Relaxed structures: amorphous Ca70Ti30

A learned potential made each cell by melting and quenching, and DFT then relaxed it at 0 K.

A cell of the glass, with its volume free (Ca70Ti30), relaxed in r2SCAN:
100
Lattice="15.2549 0 0 0 15.2549 0 0 0 15.2549" pbc="T T T"
Ca 8.625 4.031 0.175
Ca 2.68 10.324 0.2
Ca 12.25 13.441 0.503
Ca 9.887 7.6 0.931
Ca 12.491 4.28 0.955
Ca 0.586 13.243 1.237
Ca 8.814 11.507 1.354
Ca 5.192 13.468 1.351
Ca 5.873 9.409 1.938
Ca 8.539 0.135 1.967
Ca 12.508 10.331 2.13
Ca 2.507 0.941 2.297
Ca 0.517 4.61 2.369
Ca 5.821 3.14 2.616
Ca 13.518 0.906 2.829
Ca 3.647 6.676 2.938
Ca 0.608 8.995 3.055
Ca 7.504 6.314 3.548
Ca 12.521 6.804 3.584
Ca 10.13 3.047 3.718
Ca 3.249 11.459 4.011
Ca 11.009 13.244 4.001
Ca 14.788 12.722 4.605
Ca 9.231 9.351 4.682
Ca 6.878 12.199 4.771
Ca 4.959 0.396 5.233
Ca 3.099 3.779 5.174
Ti 5.783 9.017 5.533
Ca 13.423 3.597 5.556
Ti 3.286 8.426 5.728
Ca 0.884 1.047 5.782
Ca 8.722 0.174 6.049
Ti 5.225 6.398 5.964
Ca 0.336 6.775 6.003
Ca 12.905 9.782 5.962
Ca 6.99 3.715 6.222
Ca 10.237 5.905 6.2
Ti 1.264 10.088 6.507
Ti 7.407 7.425 7.028
Ca 2.544 13.467 7.031
Ca 12.672 15.139 6.997
Ti 4.221 10.649 7.147
Ca 9.97 12.064 7.322
Ti 3.158 6.016 7.552
Ti 6.899 10.049 7.717
Ca 10.475 2.693 8.047
Ti 3.428 1.288 8.198
Ti 4.856 8.101 8.238
Ti 4.027 3.56 8.258
Ti 1.996 8.375 8.257
Ca 14.792 12.193 8.33
Ca 6.059 13.354 8.26
Ti 14.602 8.857 8.496
Ca 0.843 3.848 8.608
Ti 5.792 5.625 8.665
Ca 10.39 8.649 8.689
Ca 12.9 5.75 8.802
Ca 6.553 1.815 9.134
Ti 2.553 10.995 9.207
Ti 7.241 8.202 9.537
Ca 0.403 0.325 9.588
Ca 8.904 5.406 9.81
Ti 3.326 14.53 9.921
Ca 10.164 14.666 9.962
Ti 3.401 5.542 10.101
Ti 0.605 7.051 10.148
Ti 5.186 10.051 10.105
Ca 12.307 11.344 10.364
Ti 2.919 8.244 10.748
Ti 0.574 9.827 10.682
Ca 8.302 11.279 10.675
Ti 4.199 12.535 10.78
Ca 12.829 2.512 11.019
Ti 1.448 12.611 11.049
Ti 5.339 7.397 11.071
Ca 3.088 2.318 11.377
Ca 13.168 8.087 11.524
Ca 6.283 14.679 11.654
Ca 6.038 4.382 11.915
Ca 9.044 2.227 11.992
Ti 2.997 10.655 11.973
Ca 13.472 14.174 12.293
Ti 3.257 6.156 12.649
Ca 0.16 4.923 12.78
Ca 8.114 7.913 12.761
Ti 1.252 8.093 12.825
Ca 11.148 5.388 12.923
Ti 3.949 8.448 13.366
Ca 6.019 11.122 13.525
Ca 2.869 14.127 13.466
Ca 14.831 11.002 13.65
Ca 9.175 13.793 13.624
Ca 10.951 10.35 13.705
Ca 15.178 1.442 14.521
Ca 5.998 1.394 14.561
Ca 11.331 1.434 14.605
Ti 2.162 6.995 14.983
Ca 3.111 3.73 15.053
Ca 5.65 6.324 15.094
Ca 13.973 7.585 15.205

A cell of the glass, with its volume free (Ca70Ti30), relaxed in r2SCAN:
100
Lattice="15.2794 0 0 0 15.2794 0 0 0 15.2794" pbc="T T T"
Ti 14.043 8.898 0.177
Ca 5.555 13.294 0.173
Ca 11.93 13.964 0.272
Ti 3.51 7.628 0.355
Ti 2.579 11.983 0.54
Ti 4.972 9.935 0.644
Ca 8.027 8.064 0.696
Ca 9.108 11.653 0.745
Ti 11.277 9.109 0.792
Ca 14.721 1.211 1.08
Ca 9.035 4.117 1.071
Ti 13.892 6.484 1.14
Ti 15.044 11.201 1.408
Ca 5.44 5.476 1.642
Ti 2.051 5.866 1.612
Ca 5.787 1.901 1.653
Ti 12.623 4.163 1.721
Ti 2.334 9.713 1.679
Ti 15.129 4.294 1.967
Ti 12.233 11.215 2.248
Ti 11.348 6.741 2.336
Ti 0.482 7.951 2.336
Ca 2.968 14.661 2.537
Ca 10.734 1.115 2.672
Ti 4.24 11.32 2.743
Ti 13.22 8.779 2.833
Ti 4.656 8.528 2.904
Ca 2.558 3.001 3.117
Ti 1.774 11.945 3.333
Ti 10.639 9.354 3.356
Ca 7.281 14.351 3.363
Ca 7.251 10.501 3.582
Ca 14.08 13.579 3.632
Ti 13.494 5.943 3.783
Ca 8.295 6.868 4.037
Ti 2.543 7.299 4.009
Ti 15.264 10.346 4.026
Ti 0.821 5.587 4.059
Ti 2.768 9.757 4.523
Ca 14.307 2.551 4.562
Ca 10.363 12.676 4.595
Ca 10.971 4.431 4.748
Ca 7.866 2.801 4.813
Ti 14.917 7.986 5.014
Ti 12.615 10.259 4.992
Ti 11.953 7.652 5.083
Ca 4.794 5.208 5.27
Ca 4.775 1.138 5.563
Ca 4.736 12.458 5.707
Ca 1.292 15.05 6.029
Ca 11.627 0.586 6.155
Ca 5.451 8.781 6.334
Ca 9.602 9.551 6.657
Ca 1.379 11.385 6.928
Ca 13.874 5.376 7.11
Ca 8.149 15.006 7.129
Ca 2.113 3.466 7.165
Ca 2.056 7.5 7.397
Ca 13.318 12.866 7.401
Ca 7.884 5.856 7.483
Ca 13.883 9.089 7.951
Ca 10.315 3.31 8.118
Ca 14.163 1.775 8.602
Ca 4.41 14.387 8.728
Ca 6.458 2.586 8.881
Ca 11.046 7.094 9.232
Ca 7.495 12.093 9.17
Ca 3.951 10.472 9.545
Ca 4.638 5.74 9.76
Ca 0.97 14.232 9.781
Ca 7.381 8.539 9.903
Ca 11.233 10.915 9.894
Ca 0.633 4.982 10.407
Ca 3.17 2.117 10.716
Ca 9.446 1.176 10.984
Ca 12.356 4.058 11.046
Ca 15.261 10.984 10.963
Ca 12.672 14.311 11.239
Ca 8.678 5.168 11.4
Ca 2.182 7.997 11.757
Ca 6.118 14.903 11.88
Ca 13.698 7.809 12.211
Ca 15.152 1.511 12.34
Ca 3.084 12.702 12.487
Ca 9.382 12.93 12.515
Ca 9.728 9.008 12.735
Ca 6.295 10.822 12.821
Ca 6.249 3.18 13.239
Ca 5.701 7.27 13.234
Ca 12.644 11.081 13.763
Ca 2.867 4.718 13.871
Ca 11.647 2.143 14.13
Ca 14.63 4.544 14.094
Ti 3.218 9.786 14.088
Ca 0.12 13.51 14.24
Ca 11.314 6.171 14.336
Ca 3.087 0.878 14.38
Ti 0.854 10.214 14.465
Ti 0.934 7.401 14.811
Ca 8.458 0.38 14.904

A cell of the glass, with its volume free (Ca70Ti30), relaxed in r2SCAN:
100
Lattice="15.2297 0 0 0 15.2297 0 0 0 15.2297" pbc="T T T"
Ti 10.712 1.091 0.277
Ti 13.169 12.213 0.389
Ti 5.455 14.758 0.515
Ti 0.217 13.595 0.552
Ti 8.437 14.789 0.648
Ti 9.164 3.341 0.905
Ca 2.282 3.497 1.066
Ca 9.129 6.727 1.125
Ca 10.352 10.771 1.167
Ti 6.997 1.777 1.286
Ti 2.513 14.589 1.267
Ca 0.227 6.76 1.367
Ca 12.21 4.681 1.834
Ti 0.102 0.716 1.85
Ca 2.486 11.255 1.928
Ca 5.932 4.657 2.027
Ca 3.651 7.485 1.98
Ti 5.722 12.334 2.006
Ti 10.666 14.22 2.119
Ti 4.394 1.298 2.244
Ca 7.052 9.371 2.271
Ti 12.374 1.338 2.446
Ti 13.405 14.054 2.52
Ti 8.185 12.494 2.693
Ti 9.473 1.378 2.84
Ti 6.802 14.908 2.92
Ca 14.376 10.402 3.063
Ti 4.136 14.008 3.11
Ti 0.729 13.75 3.352
Ca 0.238 3.675 3.728
Ti 2.159 0.724 3.775
Ti 7.056 2.171 4.141
Ca 9.122 4.572 4.15
Ti 14.376 0.664 4.287
Ca 10.403 8.093 4.266
Ca 11.281 11.884 4.379
Ti 8.947 14.223 4.456
Ti 11.457 0.065 4.606
Ca 4.444 10.316 4.556
Ti 6.282 13.067 4.749
Ti 4.881 0.444 4.868
Ca 3.792 3.51 5.016
Ca 6.063 6.85 5.05
Ca 13.784 6.95 4.956
Ca 12.229 3.155 5.085
Ca 2.165 7.023 5.219
Ti 9.291 1.44 5.662
Ca 8.035 10.578 5.748
Ca 2.969 13.192 6.006
Ti 7.063 0.27 6.107
Ca 14.071 13.267 6.31
Ca 1.135 0.786 6.74
Ca 0.925 10.109 6.921
Ca 7.054 3.653 7.101
Ca 0.109 3.931 7.348
Ca 9.69 13.561 7.32
Ca 12.116 9.604 7.451
Ca 11.563 5.554 7.579
Ca 8.42 7.316 7.797
Ca 12.081 1.25 7.969
Ca 4.817 9.432 7.961
Ca 4.288 1.179 8.224
Ca 6.104 13.022 8.161
Ca 3.697 5.717 8.394
Ca 15.12 7.031 8.882
Ca 8.326 1.019 9.293
Ca 9.075 10.388 9.655
Ca 12.294 12.995 9.701
Ca 2.297 12.665 9.904
Ca 15.135 0.489 10.113
Ca 9.244 4.504 10.408
Ca 13.225 3.887 10.547
Ca 14.463 10.155 10.595
Ca 5.642 3.488 10.822
Ca 6.211 7.239 10.853
Ca 11.577 7.561 10.855
Ca 1.827 3.569 10.998
Ca 2.647 8.736 11.094
Ca 5.787 10.999 11.3
Ca 8.928 13.485 11.653
Ca 5.277 14.838 11.732
Ca 11.675 0.748 12.165
Ca 14.855 6.46 12.749
Ca 11.531 11.029 12.796
Ca 14.435 13.215 12.752
Ca 8.74 8.655 13.199
Ca 8.249 1.624 13.318
Ca 3.367 5.862 13.525
Ca 1.699 0.562 13.583
Ca 10.976 4.731 13.627
Ca 7.138 5.164 13.895
Ca 3.386 12.502 13.943
Ca 4.78 2.306 14.216
Ca 0.488 9.969 14.304
Ca 14.147 2.806 14.407
Ca 5.04 9.067 14.363
Ca 7.463 12.016 14.572
Ti 10.824 13.655 14.689
Ca 12.407 8.215 15.088
Ti 13.113 14.871 15.205

A cell of the glass, with its volume free (Ca70Ti30), relaxed in r2SCAN:
100
Lattice="15.248 0 0 0 15.248 0 0 0 15.248" pbc="T T T"
Ca 7.689 13.385 0.085
Ca 4.572 10.958 0.424
Ca 13.272 3.767 0.656
Ca 14.079 7.328 0.723
Ca 10.757 0.82 0.91
Ca 8.523 9.917 0.985
Ca 14.85 10.662 1.017
Ca 7.205 6.396 1.223
Ca 11.669 12.419 1.329
Ca 10.724 7.044 1.477
Ca 1.69 13.612 1.606
Ca 1.324 4.887 2.09
Ca 3.397 1.724 2.218
Ca 3.846 7.721 2.346
Ca 9.999 3.722 2.928
Ca 7.663 0.711 3.05
Ca 14.551 1.419 3.155
Ca 5.259 13.343 3.461
Ca 5.6 4.341 3.659
Ca 9.094 12.436 3.827
Ca 11.949 9.432 3.891
Ca 6.514 9.595 3.968
Ca 13.196 5.54 4.068
Ca 0.499 8.051 4.412
Ca 2.632 10.99 4.381
Ca 14.114 12.649 4.502
Ca 11.266 0.211 4.765
Ca 8.555 6.572 4.944
Ca 1.936 14.791 5.121
Ca 5.072 1.305 5.573
Ca 1.672 3.746 5.684
Ca 8.552 2.597 6.035
Ca 4.244 7.15 6.009
Ca 12.374 3.453 6.75
Ca 9.505 10.199 6.765
Ca 8.02 14.212 6.805
Ca 14.373 0.472 7.197
Ca 11.419 7.118 7.424
Ca 13.903 9.861 7.438
Ca 5.949 10.497 7.434
Ca 4.327 13.429 7.515
Ca 5.459 4.353 7.683
Ca 2.392 9.488 7.734
Ca 11.646 12.921 7.882
Ca 15.001 6.225 8.014
Ca 2.78 1.514 8.431
Ca 7.614 7.584 8.464
Ca 0.872 12.707 8.595
Ca 9.048 4.455 8.791
Ca 10.953 1.108 9.205
Ca 6.423 1.229 9.188
Ti 8.35 12.186 9.226
Ti 11.364 9.855 9.472
Ca 2.77 5.369 9.944
Ti 4.699 8.141 9.921
Ca 15.155 2.676 10.14
Ti 3.871 11.252 10.261
Ti 5.995 13.336 10.318
Ti 8.544 14.455 10.342
Ca 12.111 4.874 10.525
Ti 8.91 9.945 10.469
Ti 6.329 10.476 10.626
Ti 6.155 5.529 10.701
Ti 10.358 7.542 10.726
Ti 13.049 8.099 10.752
Ti 13.483 10.765 10.847
Ca 1.173 8.775 10.882
Ti 10.713 12.147 10.992
Ca 13.753 14.218 11.046
Ca 3.037 14.535 11.26
Ti 7.102 7.92 11.539
Ti 8.863 5.781 11.576
Ca 8.438 2.526 11.829
Ca 4.602 2.799 11.979
Ti 8.02 12.468 11.956
Ti 4.323 9.483 12.206
Ti 11.055 9.664 12.205
Ti 6.696 14.826 12.34
Ti 4.627 6.881 12.353
Ti 5.223 12.11 12.563
Ca 15.069 5.643 12.727
Ca 12.607 2.245 12.78
Ca 10.352 14.743 12.913
Ca 1.244 11.771 12.962
Ti 11.85 7.192 13.136
Ti 13.762 9.198 13.115
Ti 7.719 10.255 13.101
Ti 6.999 5.819 13.287
Ti 12.662 11.665 13.29
Ti 9.16 7.877 13.494
Ti 10.135 11.724 13.763
Ca 1.234 2.108 14.078
Ti 6.112 8.396 14.079
Ca 10.044 4.565 14.328
Ca 2.178 8.182 14.44
Ca 4.37 14.882 14.643
Ti 11.592 9.532 14.776
Ca 4.093 4.895 14.908
Ca 14.028 14.607 14.855
Ca 6.961 2.437 15.201

A cell of the glass, with its volume free (Ca70Ti30), relaxed in r2SCAN:
100
Lattice="15.264 0 0 0 15.264 0 0 0 15.264" pbc="T T T"
Ca 7.493 3.263 0.041
Ca 3.337 0.845 0.087
Ca 1.167 7.312 0.158
Ti 10.097 5.67 0.282
Ca 14.47 10.423 0.319
Ti 7.623 11.789 0.379
Ca 12.376 13.46 0.497
Ti 6.317 6.713 0.606
Ti 11.609 8.165 0.699
Ti 3.106 10.139 0.668
Ti 6.054 9.515 0.886
Ca 11.149 2.754 1.328
Ti 10.267 10.637 1.288
Ti 4.682 12.031 1.372
Ca 14.742 1.177 1.463
Ti 8.833 7.761 1.464
Ti 4.042 7.636 1.701
Ca 1.397 13.095 1.69
Ca 5.984 14.89 2.124
Ca 1.418 4.39 2.34
Ti 8.162 5.374 2.461
Ca 5.063 4.013 2.695
Ti 10.784 6.238 2.694
Ti 6.484 11.742 2.923
Ti 8.15 9.907 2.997
Ca 9.398 13.223 2.957
Ti 6.391 7.562 3.099
Ca 13.912 7.583 3.126
Ti 4.575 9.825 3.141
Ti 10.742 8.838 3.243
Ca 8.544 1.765 3.354
Ca 12.842 11.445 3.528
Ca 1.388 10.029 3.581
Ca 2.455 0.839 3.794
Ca 13.329 3.915 3.998
Ca 12.239 0.105 4.131
Ti 8.782 7.414 4.239
Ca 3.868 12.749 4.608
Ca 3.188 7.216 4.703
Ca 9.87 4.328 5.299
Ca 0.225 13.319 5.568
Ca 5.862 1.41 5.731
Ca 6.451 5.283 5.761
Ca 6.209 9.591 5.843
Ca 2.83 3.669 5.938
Ca 9.977 10.699 5.873
Ca 7.206 13.183 5.936
Ca 11.574 7.308 6.253
Ca 0.016 6.016 6.379
Ca 14.929 1.591 6.459
Ca 14.205 9.926 6.495
Ca 9.6 0.729 6.827
Ca 2.833 10.407 7.386
Ca 2.866 15.116 7.836
Ca 12.249 13.519 7.87
Ca 12.47 3.842 7.975
Ca 8.021 7.558 8.225
Ca 3.782 6.678 8.279
Ca 4.972 3.152 8.945
Ca 8.611 3.834 8.863
Ca 6.629 14.982 9.212
Ca 1.265 3.793 9.332
Ca 0.118 8.034 9.432
Ca 11.841 10.033 9.356
Ca 7.897 11.07 9.363
Ca 0.284 12.17 9.546
Ca 14.737 0.617 10.192
Ca 10.999 1.331 10.243
Ca 10.87 6.722 10.287
Ca 4.92 9.208 10.734
Ca 4.015 12.726 10.94
Ca 6.267 5.703 11.343
Ca 13.6 4.531 11.421
Ca 9.399 13.586 11.369
Ca 3.352 1.133 11.601
Ca 2.251 6.389 11.888
Ti 8.298 8.319 11.858
Ca 7.17 1.976 11.984
Ti 10.026 10.124 12.069
Ca 12.724 12.424 12.137
Ca 10.167 4.12 12.71
Ca 13.607 8.178 12.681
Ca 1.723 10.21 12.703
Ti 7.506 10.981 12.749
Ti 6.315 8.345 13.418
Ca 0.62 14.085 13.386
Ca 12.683 1.169 13.453
Ti 10.56 7.477 13.491
Ca 0.819 3.078 13.648
Ca 6.162 13.977 13.561
Ti 8.128 6.413 13.897
Ti 5.016 10.84 13.89
Ti 9.737 11.925 14.09
Ti 11.487 10.064 14.192
Ca 4.261 4.697 14.359
Ti 4.108 8.181 14.387
Ti 3.36 12.567 14.397
Ti 8.766 9.35 14.493
Ca 9.245 15.177 14.932
Ca 13.295 5.291 15.215

A cell of the glass, with its volume free (Ca70Ti30), relaxed in r2SCAN:
100
Lattice="15.2882 0 0 0 15.2882 0 0 0 15.2882" pbc="T T T"
Ca 3.352 13.385 0.028
Ca 6.488 3.211 0.073
Ca 2.825 1.686 0.238
Ca 3.88 5.696 0.82
Ca 10.38 8.343 0.932
Ca 7.721 12.234 1.012
Ca 11.988 13.056 1.007
Ca 0.71 7.728 1.141
Ca 0.363 11.717 1.528
Ca 4.137 9.869 1.658
Ca 6.1 0.062 1.897
Ca 12.958 5.163 1.959
Ca 14.998 0.115 2.067
Ti 11.472 1.86 2.103
Ti 8.799 2.101 2.257
Ca 7.412 5.762 2.405
Ca 0.903 3.782 2.784
Ti 9.717 14.979 2.904
Ca 13.2 9.432 2.976
Ti 10.16 4.204 3.212
Ca 7.509 9.293 3.38
Ca 4.566 2.926 3.648
Ca 3.105 13.31 3.76
Ti 12.127 15.039 3.786
Ti 13.329 2.142 4.144
Ca 10.495 11.798 4.187
Ti 7.771 3.263 4.418
Ca 3.699 6.742 4.428
Ti 7.846 0.585 4.509
Ca 1.353 9.788 4.509
Ti 10.42 1.885 4.633
Ca 6.941 12.78 4.573
Ca 10.598 7.279 4.714
Ca 14.626 6.353 5.03
Ca 14.197 12.771 5.101
Ti 12.053 4.283 5.256
Ca 0.869 0.747 5.714
Ti 10.202 14.7 5.763
Ti 9.645 4.368 5.905
Ca 7.194 6.463 5.881
Ca 5.082 0.209 6.147
Ca 4.862 10.057 6.13
Ti 12.795 0.528 6.254
Ti 13.97 3.116 6.624
Ca 1.949 4.156 6.562
Ti 8.322 1.697 6.757
Ti 8.158 14.206 7.205
Ti 11.059 2.567 7.33
Ca 12.934 8.87 7.304
Ca 8.643 10.684 7.257
Ca 5.671 3.709 7.367
Ca 2.089 12.404 7.375
Ti 11.482 5.526 7.674
Ca 1.345 8.137 7.782
Ca 11.762 12.825 7.982
Ti 14.405 5.347 8.288
Ti 9.996 0.26 8.366
Ti 8.882 3.804 8.483
Ca 4.852 7.252 8.5
Ca 9.181 7.288 8.602
Ca 5.556 12.783 8.807
Ti 12.612 0.814 8.898
Ca 3.192 1.198 9.006
Ti 15.098 2.668 8.952
Ca 15.208 14.662 9.217
Ti 12.588 3.7 9.342
Ca 7.036 1.097 9.7
Ca 2.325 4.932 10.018
Ti 10.647 2.022 10.236
Ti 12.557 6.256 10.185
Ca 3.304 10.109 10.199
Ti 10.242 4.861 10.296
Ca 14.851 11.273 10.362
Ca 11.335 9.801 10.508
Ca 8.699 13.184 10.568
Ca 7.183 9.413 10.711
Ti 14.535 4.434 10.943
Ca 6.855 5.406 10.889
Ti 13.458 1.858 11.088
Ca 0.096 7.714 11.248
Ca 2.953 13.61 11.491
Ca 11.895 14.309 11.691
Ti 11.983 4.055 11.972
Ca 1.112 1.623 12.06
Ca 4.478 3.051 12.338
Ca 8.657 2.764 12.397
Ca 9.89 7.119 12.541
Ca 3.85 7.258 12.587
Ca 5.55 11.284 13.234
Ca 6.177 15.054 13.294
Ca 9.6 11.071 13.53
Ca 15.049 13.815 13.649
Ca 1.803 10.296 13.652
Ca 13.14 6.516 13.768
Ca 1.016 4.766 13.935
Ca 13.3 10.2 13.978
Ca 13.412 2.214 14.493
Ca 6.898 8.011 14.671
Ca 9.684 0.233 14.836
Ca 10.092 4.372 15.183
